Relaxed structures: P63/mmc Zr2N2S(10-10) on P63/mmc MoTe2(0001)

1 cell of Zr2N2S(10-10) on 4 of MoTe2(0001), with [1-210] along [11-20]; the film is strained by −1.8% and −4.3% in the plane and +2.8% along its normal. The learned potential PET-MAD placed the film on the substrate, for up to three pairs of terminations. DFT then relaxed up to 6 Å on each side of the interface, with the rest of the substrate held and the rest of the film rigid, and the same atoms of each slab alone.

The interface (16 Mo, 32 N, 16 S, 32 Te and 32 Zr atoms), relaxed in r2SCAN+rVV10:
128
Lattice="3.5458 0 0 0 12.2831 0 0 0 67.2" pbc="T T F"
Te 1.768 1.024 7.009
Te 3.541 4.094 7.009
Te 1.768 7.165 7.009
Te 3.541 10.236 7.009
Mo 3.539 2.048 8.799
Mo 1.766 5.119 8.799
Mo 3.539 8.19 8.799
Mo 1.766 11.26 8.799
Te 1.767 1.024 10.592
Te 3.54 4.094 10.592
Te 1.767 7.165 10.592
Te 3.54 10.236 10.592
Te 0 2.047 14.07
Te 1.773 5.118 14.07
Te 0 8.189 14.07
Te 1.773 11.259 14.07
Mo 1.773 1.024 15.866
Mo 0 4.094 15.866
Mo 1.773 7.165 15.866
Mo 0 10.236 15.866
Te 0 2.047 17.661
Te 1.773 5.118 17.661
Te 0 8.189 17.661
Te 1.773 11.259 17.661
Te 1.773 1.024 21.19
Te 0 4.094 21.19
Te 1.773 7.165 21.19
Te 0 10.236 21.19
Mo 0 2.047 22.985
Mo 1.773 5.118 22.985
Mo 0 8.189 22.985
Mo 1.773 11.259 22.985
Te 1.773 1.024 24.781
Te 0 4.094 24.781
Te 1.773 7.165 24.781
Te 0 10.236 24.781
Te 0.006 2.042 28.199
Te 0.006 8.149 28.238
Te 1.779 11.197 28.197
Te 1.779 5.092 28.269
Mo 1.779 0.966 29.957
Mo 1.779 7.158 30.044
Mo 0.006 10.202 30.013
Mo 0.007 4.058 30.058
Te 0.006 1.936 31.743
Te 1.779 5.123 31.832
Te 0.006 8.186 31.843
Te 1.779 11.233 31.8
S 1.776 2.87 34.489
N 0.003 6.649 35.464
N 0.004 11.372 35.459
Zr 0.004 1.113 35.618
Zr 0.003 4.625 35.629
Zr 1.776 7.107 36.535
Zr 1.777 10.916 36.528
N 1.777 0.724 36.688
N 1.776 5.017 36.697
S 0.004 9.012 37.485
S 0.004 2.868 37.764
N 1.776 6.802 38.697
N 1.776 11.219 38.693
Zr 1.776 1.068 38.785
Zr 1.776 4.669 38.791
Zr 0.003 7.22 39.789
Zr 0.003 10.802 39.786
N 0.004 0.639 39.854
N 0.003 5.098 39.856
S 1.776 2.869 40.897
S 1.776 9.011 40.868
Zr 0.004 1.068 41.949
N 0.004 6.787 41.927
N 0.003 11.234 41.927
Zr 0.003 4.67 41.952
Zr 1.777 7.21 43.031
Zr 1.776 10.811 43.03
N 1.776 0.646 43.054
N 1.776 5.092 43.055
S 0.004 2.869 44.113
S 0.003 9.011 44.084
N 1.777 6.787 45.143
N 1.775 11.234 45.142
Zr 1.777 1.068 45.165
Zr 1.776 4.67 45.168
Zr 0.004 7.21 46.247
Zr 0.003 10.811 46.246
N 0.003 0.646 46.27
N 0.003 5.092 46.27
S 1.776 2.869 47.329
S 1.776 9.011 47.3
Zr 0.004 1.068 48.381
Zr 0.003 4.67 48.383
N 0.004 6.787 48.358
N 0.003 11.234 48.358
N 1.776 0.646 49.486
N 1.776 5.092 49.486
Zr 1.777 7.21 49.463
Zr 1.776 10.811 49.462
S 0.004 2.869 50.544
S 0.003 9.011 50.516
Zr 1.777 1.068 51.597
Zr 1.776 4.67 51.599
N 1.777 6.787 51.574
N 1.775 11.234 51.574
N 0.003 0.646 52.701
N 0.003 5.092 52.702
Zr 0.004 7.21 52.679
Zr 0.003 10.811 52.677
S 1.776 9.011 53.731
S 1.776 2.869 53.76
Zr 0.003 1.08 54.834
Zr 0.003 4.662 54.836
N 0.002 6.779 54.768
N 0.001 11.244 54.767
Zr 1.775 7.216 55.838
Zr 1.774 10.81 55.836
N 1.776 0.658 55.932
N 1.776 5.083 55.934
S 3.545 9.012 56.857
S 0.001 2.87 57.18
N 1.77 6.888 57.926
N 1.772 11.136 57.923
Zr 1.773 0.948 58.097
Zr 1.771 4.794 58.098
Zr 3.542 7.291 58.988
Zr 3.545 10.733 58.984
N 0 0.473 59.162
N 3.543 5.268 59.163
S 1.771 9.017 60.226

The strained slab of P63/mmc Zr2N2S(10-10) alone (32 N, 16 S and 32 Zr atoms), relaxed in r2SCAN+rVV10:
80
Lattice="3.5458 0 0 0 12.2831 0 0 0 40.32" pbc="T T F"
S 1.776 2.865 7.222
N 0.003 6.614 8.31
N 0.004 11.399 8.309
Zr 0.004 1.14 8.471
Zr 0.003 4.591 8.472
Zr 1.777 7.08 9.376
Zr 1.777 10.933 9.375
N 1.777 0.744 9.539
N 1.776 4.986 9.54
S 0.004 9.007 10.314
S 0.004 2.865 10.619
N 1.777 6.793 11.539
N 1.777 11.219 11.538
Zr 1.777 1.066 11.638
Zr 1.777 4.663 11.639
Zr 0.004 7.214 12.635
Zr 0.004 10.798 12.634
N 0.004 0.633 12.703
N 0.004 5.095 12.704
S 1.778 2.864 13.744
S 1.778 9.006 13.715
Zr 0.005 1.063 14.797
Zr 0.005 4.665 14.799
N 0.006 6.782 14.774
N 0.004 11.229 14.774
N 1.778 0.641 15.901
N 1.778 5.088 15.902
Zr 1.779 7.205 15.878
Zr 1.777 10.806 15.877
S 0.005 9.006 16.931
S 0.005 2.864 16.96
Zr 1.778 1.063 18.012
Zr 1.778 4.665 18.015
N 1.778 6.782 17.99
N 1.777 11.229 17.99
N 0.005 0.641 19.117
N 0.005 5.088 19.118
Zr 0.006 7.205 19.094
Zr 0.004 10.806 19.093
S 1.778 9.006 20.147
S 1.778 2.864 20.176
Zr 0.005 1.063 21.228
Zr 0.005 4.665 21.231
N 0.006 6.782 21.206
N 0.004 11.229 21.205
N 1.778 0.641 22.333
N 1.778 5.088 22.333
Zr 1.779 7.205 22.31
Zr 1.777 10.806 22.309
S 0.005 2.864 23.392
S 0.005 9.006 23.363
Zr 1.778 1.063 24.444
Zr 1.778 4.665 24.446
N 1.778 6.782 24.421
N 1.777 11.229 24.421
N 0.005 0.641 25.549
N 0.005 5.088 25.549
Zr 0.006 7.205 25.526
Zr 0.004 10.806 25.524
S 1.778 2.864 26.607
S 1.778 9.006 26.578
N 0.004 6.774 27.615
N 0.003 11.239 27.614
Zr 0.005 1.075 27.681
Zr 0.004 4.657 27.684
Zr 1.777 7.211 28.685
Zr 1.776 10.805 28.683
N 1.778 0.653 28.779
N 1.778 5.078 28.781
S 0.001 9.007 29.704
S 0.002 2.865 30.027
N 1.772 6.883 30.773
N 1.774 11.132 30.77
Zr 1.775 0.943 30.944
Zr 1.773 4.79 30.945
Zr 3.544 7.287 31.835
Zr 0 10.728 31.832
N 0.002 0.468 32.009
N 3.545 5.263 32.011
S 1.773 9.012 33.073
